Relaxed structures from a DFT study of interstitial O at the metastable form of the coincidence interface of C54 TiSi2(001) with N-terminated TiN(111)

They can include metastable forms and reference structures, such as a clean host or a free molecule. Learned potentials proposed many of the starting structures, and made any amorphous part.

A slab (N76OSi80Ti97, net moment 3.2 μB), relaxed in r2SCAN with the first 59 atoms held:
254
Lattice="11.873 4.1324 0 2.3153 12.3972 0 0 0 33.23" pbc="T T F"
Ti 6.681 12.847 12.448
Ti 1.513 0.639 12.522
Ti 5.979 2.877 12.541
Ti 7.616 5.262 12.514
Ti 4.733 5.464 12.549
Ti 12.098 7.407 12.549
Ti 9.21 7.651 12.517
Ti 6.356 7.856 12.505
Ti 3.435 8.077 12.505
Ti 7.928 10.238 12.548
Ti 5.11 10.427 12.481
Ti 3.102 3.053 12.57
Ti 10.534 5.026 12.566
Ti 1.791 5.681 12.616
Ti 10.799 10.035 12.579
Ti 2.23 10.663 12.608
Ti 12.423 12.433 12.615
Ti 9.538 12.677 12.582
Ti 11.206 15.053 12.567
N 4.486 2.087 13.59
N 1.609 2.26 13.645
N 10.602 6.675 13.614
N 7.726 6.929 13.596
N 1.984 7.333 13.628
N 6.113 4.529 13.705
N 6.452 9.472 13.668
N 5.291 12.108 13.702
N 9.004 4.4 13.827
N 9.258 9.31 13.815
N 3.703 9.65 13.781
N 10.833 11.763 13.75
N 7.948 11.984 13.769
N 2.391 12.278 13.806
N 9.711 14.342 13.759
N 12.093 9.033 13.856
N 12.606 14.183 13.867
N 3.217 4.712 14.22
N 4.814 7.095 14.188
Si 4.128 8.533 15.147
Ti 4.155 11.219 15.131
Si 6.618 12.36 15.052
Ti 9.077 11.016 15.167
Si 8.97 5.514 15.3
Ti 6.744 7.011 15.324
Ti 11.276 15.274 15.314
Si 1.839 1.852 15.378
Ti 4.311 2.91 15.352
Si 6.627 4.293 15.409
Si 4.253 5.746 15.351
Ti 11.431 7.12 15.373
Si 9.136 8.355 15.383
Si 6.536 9.832 15.397
Si 11.361 12.067 15.446
Si 13.204 13.62 15.448
Si 9.004 14.188 15.393
Si 11.645 4.557 15.455
Ti 1.834 7.019 15.526
Si 11.561 9.672 15.485
Si 1.997 4.238 15.583
O 4.827 7.105 5.081
N 4.835 7.118 6.285
N 4.494 2.145 6.515
N 1.608 2.349 6.512
N 8.993 4.292 6.519
N 6.11 4.551 6.55
N 10.602 6.694 6.514
N 7.687 6.886 6.543
N 12.213 9.091 6.534
N 9.326 9.297 6.521
N 6.418 9.498 6.535
N 3.598 9.71 6.546
N 10.957 11.691 6.531
N 8.076 11.915 6.502
N 5.188 12.134 6.498
N 2.306 12.346 6.512
N 12.579 14.072 6.537
N 9.698 14.301 6.518
N 3.225 4.779 6.56
N 1.985 7.317 6.572
Ti 2.989 1.406 7.336
Ti 11.981 5.746 7.349
Ti 9.118 5.955 7.349
Ti 9.444 10.967 7.349
Ti 6.573 11.204 7.324
Ti 3.685 11.418 7.339
Ti 8.186 13.585 7.339
Ti 7.496 3.559 7.355
Ti 4.6 3.796 7.37
Ti 1.706 3.998 7.364
Ti 10.71 8.354 7.357
Ti 7.832 8.574 7.355
Ti 2.07 9.005 7.389
Ti 12.309 10.746 7.387
Ti 11.068 13.352 7.369
Ti 12.685 15.743 7.358
Ti 6.306 6.123 7.49
Ti 3.24 6.358 7.515
Ti 4.955 8.891 7.48
N 5.068 10.457 8.836
N 1.491 0.669 8.859
N 5.994 2.85 8.869
N 3.108 3.076 8.874
N 10.489 5.028 8.871
N 7.61 5.241 8.854
N 4.721 5.47 8.885
N 1.845 5.68 8.882
N 12.106 7.427 8.87
N 9.22 7.639 8.875
N 6.318 7.835 8.858
N 3.466 8.053 8.876
N 10.84 10.034 8.896
N 7.961 10.241 8.862
N 2.187 10.67 8.882
N 12.45 12.421 8.905
N 9.579 12.638 8.88
N 6.691 12.855 8.852
N 11.193 15.03 8.885
Ti 4.494 2.149 10.019
Ti 1.606 2.344 10.044
Ti 8.988 4.306 10.038
Ti 10.612 6.69 10.039
Ti 4.83 7.117 10.046
Ti 9.348 9.304 10.031
Ti 6.465 9.506 10.047
Ti 8.082 11.91 10.011
Ti 5.178 12.11 9.992
Ti 9.695 14.314 10.041
Ti 6.097 4.51 10.093
Ti 3.236 4.727 10.101
Ti 7.72 6.906 10.057
Ti 1.955 7.341 10.121
Ti 12.235 9.092 10.068
Ti 3.556 9.725 10.069
Ti 10.959 11.7 10.094
Ti 2.306 12.334 10.06
Ti 12.576 14.083 10.066
N 6.578 11.178 11.231
N 2.992 1.407 11.257
N 7.506 3.573 11.301
N 4.599 3.799 11.318
N 1.725 4.011 11.32
N 12 5.738 11.287
N 9.125 5.966 11.296
N 6.207 6.176 11.299
N 3.329 6.39 11.335
N 10.723 8.378 11.296
N 7.834 8.581 11.275
N 4.961 8.772 11.264
N 2.06 9.011 11.337
N 9.435 10.984 11.32
N 3.702 11.388 11.298
N 11.062 13.377 11.331
N 8.192 13.591 11.262
N 12.701 15.747 11.325
N 12.321 10.753 11.355
Ti 3.024 9.06 17.381
Ti 7.815 9.075 17.433
Si 7.787 11.818 17.414
Ti 10.166 13.201 17.436
Ti 5.475 13.252 17.372
Si 7.787 3.54 17.55
Ti 5.463 4.987 17.495
Ti 10.213 4.957 17.458
Si 5.426 7.711 17.492
Si 10.204 10.434 17.532
Si 5.449 10.572 17.468
Si 3.003 11.778 17.457
Si 12.567 14.672 17.52
Si 5.505 2.248 17.585
Si 0.789 2.279 17.61
Si 3.118 3.589 17.601
Si 3.148 6.327 17.568
Si 7.91 6.378 17.554
Si 10.187 7.669 17.574
Ti 12.629 9.091 17.646
Si 12.51 11.764 17.693
Ti 0.723 0.795 19.624
Si 3.136 2.185 19.648
Si 10.155 3.592 19.63
Si 10.238 6.337 19.645
Si 3.044 7.726 19.627
Si 7.808 7.708 19.637
Ti 5.451 9.112 19.598
Si 3.117 10.462 19.577
Si 7.849 10.496 19.577
Si 10.155 11.819 19.626
Si 5.391 11.855 19.574
Ti 7.795 13.205 19.649
Si 0.7 3.547 19.731
Si 5.447 3.555 19.692
Ti 3.111 4.966 19.718
Ti 7.833 4.954 19.676
Si 5.514 6.378 19.651
Ti 10.212 9.084 19.689
Ti 12.556 13.246 19.68
Si 10.202 14.597 19.662
Si 12.612 10.481 19.754
Si 4.219 9.766 21.722
Ti 6.603 11.153 21.715
Si 4.274 12.543 21.738
Ti 13.749 15.283 21.677
Si 4.264 1.498 21.83
Ti 1.926 2.878 21.819
Ti 6.696 2.909 21.844
Si 9.09 4.286 21.777
Si 1.876 5.649 21.838
Si 6.59 5.61 21.83
Si 11.399 5.679 21.751
Ti 4.243 7.007 21.767
Ti 9.037 7.045 21.773
Si 1.908 8.396 21.82
Si 6.666 8.431 21.764
Si 8.956 9.793 21.772
Ti 11.355 11.163 21.827
Si 9.037 12.545 21.78
Si 11.329 13.861 21.836
Si 4.321 4.248 21.877
Si 11.399 8.455 21.859
Si 11.437 4.245 23.728
Si 4.412 8.394 23.821
Si 13.658 14.01 23.818
Si 1.739 4.316 23.897
Si 9.093 5.605 23.933
Si 4.372 5.664 23.899
Ti 6.691 7.037 23.939
Si 8.815 8.509 23.879
Si 6.626 9.78 23.95
Ti 4.226 11.155 23.889
Si 6.592 12.441 23.889
Si 8.697 13.768 23.892
Ti 11.379 15.288 23.937
Si 1.788 1.365 23.979
Ti 1.978 7.038 24.025
Ti 11.333 7.09 23.977
Si 11.573 9.789 23.994
Ti 8.998 11.136 23.953
Si 11.598 12.451 24.012
Ti 4.139 2.895 24.096
Si 6.885 4.474 24.112
Si 3.225 9.296 25.688
Si 10.063 9.309 25.715
Si 10.035 12.885 25.668
Si 2.909 5.069 25.822
Si 1.558 2.77 25.945
Ti 10.936 5.187 25.885
Si 9.177 7.059 25.895
Ti 6.611 2.775 25.972
Si 5.598 10.528 26.014
Ti 5.575 13.203 25.998
Ti 12.413 13.951 25.998
Ti 5.498 5.233 26.092
Si 5.391 7.975 26.053
Si 8.777 3.961 26.36
Si 4.176 3.119 26.733

A slab (N76OSi80Ti97), relaxed in r2SCAN with the first 59 atoms held:
254
Lattice="11.873 4.1324 0 2.3153 12.3972 0 0 0 33.23" pbc="T T F"
Ti 6.681 12.847 12.448
Ti 1.513 0.639 12.522
Ti 5.979 2.877 12.541
Ti 7.616 5.262 12.514
Ti 4.733 5.464 12.549
Ti 12.098 7.407 12.549
Ti 9.21 7.651 12.517
Ti 6.356 7.856 12.505
Ti 3.435 8.077 12.505
Ti 7.928 10.238 12.548
Ti 5.11 10.427 12.481
Ti 3.102 3.053 12.57
Ti 10.534 5.026 12.566
Ti 1.791 5.681 12.616
Ti 10.799 10.035 12.579
Ti 2.23 10.663 12.608
Ti 12.423 12.433 12.615
Ti 9.538 12.677 12.582
Ti 11.206 15.053 12.567
N 4.486 2.087 13.59
N 1.609 2.26 13.645
N 10.602 6.675 13.614
N 7.726 6.929 13.596
N 1.984 7.333 13.628
N 6.113 4.529 13.705
N 6.452 9.472 13.668
N 5.291 12.108 13.702
N 9.004 4.4 13.827
N 9.258 9.31 13.815
N 3.703 9.65 13.781
N 10.833 11.763 13.75
N 7.948 11.984 13.769
N 2.391 12.278 13.806
N 9.711 14.342 13.759
N 12.093 9.033 13.856
N 12.606 14.183 13.867
N 3.217 4.712 14.22
N 4.814 7.095 14.188
Si 4.128 8.533 15.147
Ti 4.155 11.219 15.131
Si 6.618 12.36 15.052
Ti 9.077 11.016 15.167
Si 8.97 5.514 15.3
Ti 6.744 7.011 15.324
Ti 11.276 15.274 15.314
Si 1.839 1.852 15.378
Ti 4.311 2.91 15.352
Si 6.627 4.293 15.409
Si 4.253 5.746 15.351
Ti 11.431 7.12 15.373
Si 9.136 8.355 15.383
Si 6.536 9.832 15.397
Si 11.361 12.067 15.446
Si 13.204 13.62 15.448
Si 9.004 14.188 15.393
Si 11.645 4.557 15.455
Ti 1.834 7.019 15.526
Si 11.561 9.672 15.485
Si 1.997 4.238 15.583
N 4.492 2.131 6.512
N 1.606 2.35 6.52
N 8.991 4.295 6.523
N 6.107 4.516 6.523
N 3.222 4.738 6.53
N 10.604 6.695 6.522
N 7.722 6.906 6.512
N 4.834 7.121 6.518
N 1.954 7.342 6.543
N 12.217 9.093 6.538
N 9.342 9.304 6.518
N 6.456 9.517 6.503
N 3.566 9.732 6.517
N 10.96 11.694 6.539
N 8.079 11.915 6.509
N 5.188 12.133 6.5
N 2.306 12.348 6.519
N 12.568 14.083 6.536
N 9.697 14.304 6.526
Ti 2.987 1.401 7.331
Ti 11.981 5.747 7.349
Ti 9.1 5.964 7.343
Ti 6.218 6.186 7.342
Ti 7.836 8.576 7.332
Ti 4.951 8.792 7.333
Ti 9.45 10.969 7.347
Ti 6.569 11.188 7.318
Ti 3.688 11.401 7.332
Ti 8.185 13.583 7.337
Ti 7.483 3.575 7.351
Ti 4.6 3.795 7.351
Ti 1.721 4.011 7.361
Ti 3.334 6.402 7.363
Ti 10.717 8.356 7.354
Ti 2.071 9.008 7.37
Ti 12.329 10.751 7.383
Ti 11.067 13.358 7.368
Ti 12.682 15.75 7.355
N 1.493 0.676 8.874
N 5.998 2.849 8.875
N 3.105 3.077 8.881
N 10.494 5.024 8.886
N 7.62 5.236 8.879
N 4.72 5.457 8.894
N 1.838 5.677 8.906
N 12.101 7.426 8.886
N 9.222 7.636 8.881
N 6.335 7.842 8.867
N 3.452 8.063 8.886
N 10.834 10.031 8.911
N 7.962 10.245 8.867
N 5.07 10.464 8.857
N 2.19 10.673 8.89
N 12.447 12.419 8.912
N 9.579 12.639 8.891
N 6.693 12.862 8.865
N 11.199 15.027 8.9
Ti 4.495 2.158 10.019
Ti 1.605 2.348 10.042
Ti 9 4.295 10.035
Ti 10.61 6.686 10.038
Ti 7.711 6.893 10.024
Ti 4.83 7.116 10.023
Ti 9.339 9.3 10.03
Ti 6.451 9.513 10.017
Ti 3.571 9.724 10.036
Ti 8.079 11.912 10.007
Ti 5.183 12.124 9.986
Ti 9.697 14.315 10.037
Ti 6.108 4.52 10.07
Ti 3.228 4.74 10.069
Ti 1.955 7.325 10.095
Ti 12.222 9.089 10.064
Ti 10.96 11.697 10.091
Ti 2.311 12.333 10.059
Ti 12.584 14.076 10.069
N 6.578 11.177 11.229
N 2.993 1.411 11.26
N 7.504 3.576 11.299
N 4.599 3.806 11.309
N 1.727 4.014 11.32
N 12.001 5.738 11.29
N 9.12 5.966 11.294
N 6.206 6.178 11.291
N 3.331 6.391 11.328
N 10.719 8.375 11.299
N 7.827 8.576 11.267
N 4.96 8.772 11.255
N 2.069 9.005 11.328
N 9.432 10.984 11.323
N 3.706 11.385 11.295
N 11.063 13.375 11.332
N 8.192 13.595 11.264
N 12.706 15.745 11.328
N 12.322 10.753 11.353
Ti 3.025 9.073 17.383
Ti 7.819 9.077 17.431
Si 7.788 11.807 17.415
Ti 10.168 13.196 17.436
Ti 5.478 13.253 17.385
Si 7.788 3.545 17.538
Ti 5.462 4.991 17.476
Ti 10.216 4.96 17.466
Si 7.917 6.378 17.546
Si 5.429 7.724 17.485
Si 10.209 10.424 17.538
Si 5.453 10.582 17.476
Si 3.008 11.796 17.477
Si 12.572 14.683 17.519
Si 5.502 2.245 17.572
Si 0.788 2.266 17.631
Si 3.117 3.587 17.596
Si 3.152 6.334 17.551
Si 10.184 7.667 17.588
Ti 12.632 9.085 17.652
Si 12.51 11.754 17.696
Si 5.448 3.573 19.646
Si 10.16 3.589 19.646
Si 5.523 6.375 19.611
Si 3.035 7.736 19.604
Si 7.826 7.709 19.627
Ti 5.444 9.121 19.605
Si 3.112 10.482 19.599
Si 7.864 10.494 19.589
Si 10.159 11.806 19.646
Si 5.379 11.859 19.598
Ti 7.805 13.202 19.627
Si 10.222 14.597 19.635
Ti 0.719 0.795 19.683
Si 3.114 2.198 19.659
Ti 3.105 4.979 19.691
Ti 7.841 4.957 19.666
Si 10.258 6.335 19.668
Ti 10.228 9.078 19.709
Ti 12.559 13.255 19.666
Si 0.702 3.541 19.753
Si 12.625 10.479 19.762
Ti 4.27 7.032 21.691
Si 6.67 8.411 21.731
Ti 6.614 11.17 21.726
Ti 13.738 15.293 21.724
Si 4.267 1.499 21.759
Ti 6.673 2.876 21.766
Si 4.337 4.272 21.779
Si 9.051 4.255 21.773
Si 6.627 5.645 21.808
Si 11.4 5.656 21.843
Ti 9.036 7.051 21.783
Si 1.918 8.425 21.787
Si 4.245 9.807 21.773
Si 8.968 9.794 21.788
Ti 11.377 11.134 21.84
Si 4.276 12.561 21.841
Si 9.055 12.558 21.793
Si 11.316 13.852 21.831
Ti 1.943 2.924 21.872
Si 1.899 5.632 21.859
Si 11.416 8.418 21.897
Si 4.245 5.685 23.791
Si 8.965 5.657 23.849
Si 4.325 8.354 23.754
Si 6.75 9.761 23.804
Si 13.681 13.975 23.832
Si 1.992 1.539 23.938
Ti 4.351 2.868 23.939
Si 11.412 4.245 23.859
Si 6.655 4.256 23.948
Si 8.872 8.481 23.884
Si 6.684 12.568 23.905
Ti 1.991 7.092 23.974
Ti 6.618 7.071 23.989
Si 11.702 9.678 24.01
Ti 4.305 11.129 24.001
Ti 8.961 11.144 23.991
Si 11.52 12.387 23.972
Si 8.852 13.898 23.959
Ti 11.402 15.269 23.966
Ti 11.322 6.994 24.063
Si 2.049 4.354 24.179
Si 3.092 9.02 25.66
Si 10.086 9.456 25.719
Si 9.94 12.765 25.736
Si 0.64 0.994 25.809
Si 5.554 9.005 25.763
Ti 10.025 4.785 25.903
Ti 5.103 4.87 25.917
Si 6.861 11.113 25.871
Si 7.532 5.655 25.99
Si 9.372 7.25 25.974
Ti 12.425 13.581 25.952
Ti 7.41 3.017 26.111
Ti 5.42 13.185 26.08
Si 2.97 3.343 26.227
O 11.743 15.355 26.173
Si 5.054 2.285 26.506

A slab (N76Si80Ti97, net moment 2.9 μB), relaxed in r2SCAN with the first 59 atoms held:
253
Lattice="11.873 4.1324 0 2.3153 12.3972 0 0 0 33.23" pbc="T T F"
Ti 6.681 12.847 12.448
Ti 1.513 0.639 12.522
Ti 5.979 2.877 12.541
Ti 7.616 5.262 12.514
Ti 4.733 5.464 12.549
Ti 12.098 7.407 12.549
Ti 9.21 7.651 12.517
Ti 6.356 7.856 12.505
Ti 3.435 8.077 12.505
Ti 7.928 10.238 12.548
Ti 5.11 10.427 12.481
Ti 3.102 3.053 12.57
Ti 10.534 5.026 12.566
Ti 1.791 5.681 12.616
Ti 10.799 10.035 12.579
Ti 2.23 10.663 12.608
Ti 12.423 12.433 12.615
Ti 9.538 12.677 12.582
Ti 11.206 15.053 12.567
N 4.486 2.087 13.59
N 1.609 2.26 13.645
N 10.602 6.675 13.614
N 7.726 6.929 13.596
N 1.984 7.333 13.628
N 6.113 4.529 13.705
N 6.452 9.472 13.668
N 5.291 12.108 13.702
N 9.004 4.4 13.827
N 9.258 9.31 13.815
N 3.703 9.65 13.781
N 10.833 11.763 13.75
N 7.948 11.984 13.769
N 2.391 12.278 13.806
N 9.711 14.342 13.759
N 12.093 9.033 13.856
N 12.606 14.183 13.867
N 3.217 4.712 14.22
N 4.814 7.095 14.188
Si 4.128 8.533 15.147
Ti 4.155 11.219 15.131
Si 6.618 12.36 15.052
Ti 9.077 11.016 15.167
Si 8.97 5.514 15.3
Ti 6.744 7.011 15.324
Ti 11.276 15.274 15.314
Si 1.839 1.852 15.378
Ti 4.311 2.91 15.352
Si 6.627 4.293 15.409
Si 4.253 5.746 15.351
Ti 11.431 7.12 15.373
Si 9.136 8.355 15.383
Si 6.536 9.832 15.397
Si 11.361 12.067 15.446
Si 13.204 13.62 15.448
Si 9.004 14.188 15.393
Si 11.645 4.557 15.455
Ti 1.834 7.019 15.526
Si 11.561 9.672 15.485
Si 1.997 4.238 15.583
N 4.492 2.131 6.512
N 1.606 2.35 6.52
N 8.991 4.295 6.523
N 6.107 4.516 6.523
N 3.222 4.738 6.53
N 10.604 6.695 6.522
N 7.722 6.906 6.512
N 4.834 7.121 6.518
N 1.954 7.342 6.543
N 12.217 9.093 6.538
N 9.342 9.304 6.518
N 6.456 9.517 6.503
N 3.566 9.732 6.517
N 10.96 11.694 6.539
N 8.079 11.915 6.509
N 5.188 12.133 6.5
N 2.306 12.348 6.519
N 12.568 14.083 6.536
N 9.697 14.304 6.526
Ti 2.987 1.401 7.331
Ti 11.981 5.747 7.349
Ti 9.1 5.964 7.343
Ti 6.218 6.186 7.342
Ti 7.836 8.576 7.332
Ti 4.951 8.792 7.333
Ti 9.45 10.969 7.347
Ti 6.569 11.188 7.318
Ti 3.688 11.401 7.332
Ti 8.185 13.583 7.337
Ti 7.483 3.576 7.351
Ti 4.6 3.795 7.351
Ti 1.721 4.011 7.361
Ti 3.334 6.402 7.363
Ti 10.717 8.356 7.354
Ti 2.071 9.008 7.37
Ti 12.33 10.752 7.383
Ti 11.067 13.358 7.368
Ti 12.682 15.75 7.355
N 1.493 0.676 8.874
N 5.998 2.849 8.875
N 3.105 3.077 8.881
N 10.494 5.024 8.886
N 7.62 5.236 8.879
N 4.72 5.457 8.894
N 1.838 5.677 8.906
N 12.101 7.426 8.886
N 9.222 7.637 8.881
N 6.335 7.842 8.867
N 3.452 8.063 8.886
N 10.834 10.031 8.91
N 7.962 10.245 8.868
N 5.069 10.464 8.857
N 2.19 10.673 8.89
N 12.447 12.419 8.912
N 9.58 12.639 8.891
N 6.693 12.862 8.865
N 11.199 15.027 8.9
Ti 4.495 2.158 10.019
Ti 1.605 2.348 10.042
Ti 9 4.295 10.035
Ti 10.61 6.686 10.038
Ti 7.711 6.893 10.024
Ti 4.83 7.116 10.023
Ti 9.339 9.3 10.03
Ti 6.451 9.513 10.017
Ti 3.571 9.724 10.036
Ti 8.079 11.912 10.008
Ti 5.183 12.124 9.986
Ti 9.697 14.315 10.037
Ti 6.108 4.52 10.07
Ti 3.227 4.74 10.069
Ti 1.955 7.325 10.095
Ti 12.222 9.089 10.064
Ti 10.96 11.697 10.091
Ti 2.311 12.333 10.059
Ti 12.584 14.076 10.069
N 6.578 11.177 11.228
N 2.992 1.411 11.26
N 7.504 3.576 11.299
N 4.599 3.806 11.309
N 1.727 4.014 11.32
N 12.001 5.738 11.29
N 9.12 5.966 11.294
N 6.206 6.178 11.291
N 3.331 6.391 11.327
N 10.718 8.375 11.299
N 7.827 8.576 11.267
N 4.96 8.772 11.255
N 2.069 9.005 11.328
N 9.432 10.984 11.323
N 3.706 11.385 11.295
N 11.063 13.375 11.332
N 8.192 13.595 11.264
N 12.706 15.745 11.328
N 12.322 10.753 11.353
Ti 3.024 9.072 17.38
Ti 7.82 9.077 17.434
Si 7.789 11.804 17.419
Ti 10.167 13.193 17.435
Ti 5.479 13.253 17.386
Si 7.788 3.543 17.535
Ti 5.462 4.991 17.475
Ti 10.216 4.963 17.464
Si 3.152 6.334 17.548
Si 7.917 6.381 17.546
Si 5.429 7.724 17.484
Si 10.209 10.423 17.545
Si 5.455 10.584 17.477
Si 3.012 11.8 17.475
Si 12.57 14.684 17.514
Si 5.501 2.241 17.572
Si 0.789 2.266 17.633
Si 3.118 3.586 17.596
Si 10.184 7.668 17.593
Ti 12.632 9.084 17.657
Si 12.507 11.749 17.695
Si 5.446 3.572 19.644
Si 10.156 3.592 19.633
Si 5.523 6.376 19.607
Si 3.037 7.736 19.599
Si 7.829 7.707 19.634
Ti 5.448 9.122 19.604
Si 3.118 10.48 19.588
Si 7.871 10.491 19.597
Si 5.378 11.86 19.602
Ti 7.807 13.2 19.634
Si 10.218 14.593 19.63
Ti 0.716 0.794 19.684
Si 3.11 2.199 19.662
Ti 3.101 4.981 19.687
Ti 7.836 4.959 19.659
Si 10.259 6.335 19.676
Ti 10.228 9.076 19.719
Si 10.162 11.806 19.655
Ti 12.562 13.255 19.657
Si 0.699 3.538 19.761
Si 12.617 10.483 19.77
Ti 4.271 7.038 21.685
Si 6.671 8.421 21.733
Ti 6.618 11.169 21.729
Ti 13.743 15.294 21.694
Si 4.261 1.494 21.758
Ti 6.669 2.881 21.763
Si 4.332 4.276 21.768
Si 9.049 4.262 21.754
Si 6.629 5.647 21.807
Ti 9.036 7.049 21.799
Si 1.919 8.423 21.777
Si 4.25 9.819 21.765
Si 8.977 9.796 21.811
Si 9.059 12.555 21.811
Si 11.319 13.839 21.807
Ti 1.939 2.922 21.884
Si 1.897 5.633 21.857
Si 11.396 5.643 21.858
Si 11.419 8.41 21.912
Ti 11.38 11.137 21.869
Si 4.272 12.566 21.853
Si 4.325 8.368 23.746
Si 4.259 5.69 23.77
Si 6.781 9.771 23.815
Si 13.673 13.991 23.789
Ti 4.312 2.873 23.92
Si 11.317 4.166 23.855
Si 8.958 5.629 23.872
Si 8.887 8.468 23.903
Si 6.675 12.562 23.905
Ti 11.345 15.248 23.91
Si 1.954 1.549 23.965
Si 6.625 4.265 23.951
Ti 2.015 7.087 23.974
Ti 6.612 7.083 23.975
Si 11.695 9.663 24.025
Ti 4.301 11.133 24.006
Ti 9.001 11.157 24.027
Si 11.593 12.431 24.012
Si 8.808 13.923 23.961
Ti 11.337 6.97 24.083
Si 2.07 4.381 24.182
Si 3.079 9.03 25.641
Si 5.547 9.029 25.749
Si 10.102 9.39 25.748
Si 10.045 12.959 25.705
Si 0.621 0.629 25.775
Ti 5.087 4.901 25.91
Si 6.863 11.13 25.884
Ti 9.938 4.655 25.973
Si 7.524 5.696 26.002
Si 9.459 7.159 26
Ti 12.469 13.913 25.965
Ti 7.416 3.119 26.136
Ti 5.404 13.202 26.078
Si 2.967 3.363 26.24
Si 5.065 2.313 26.463
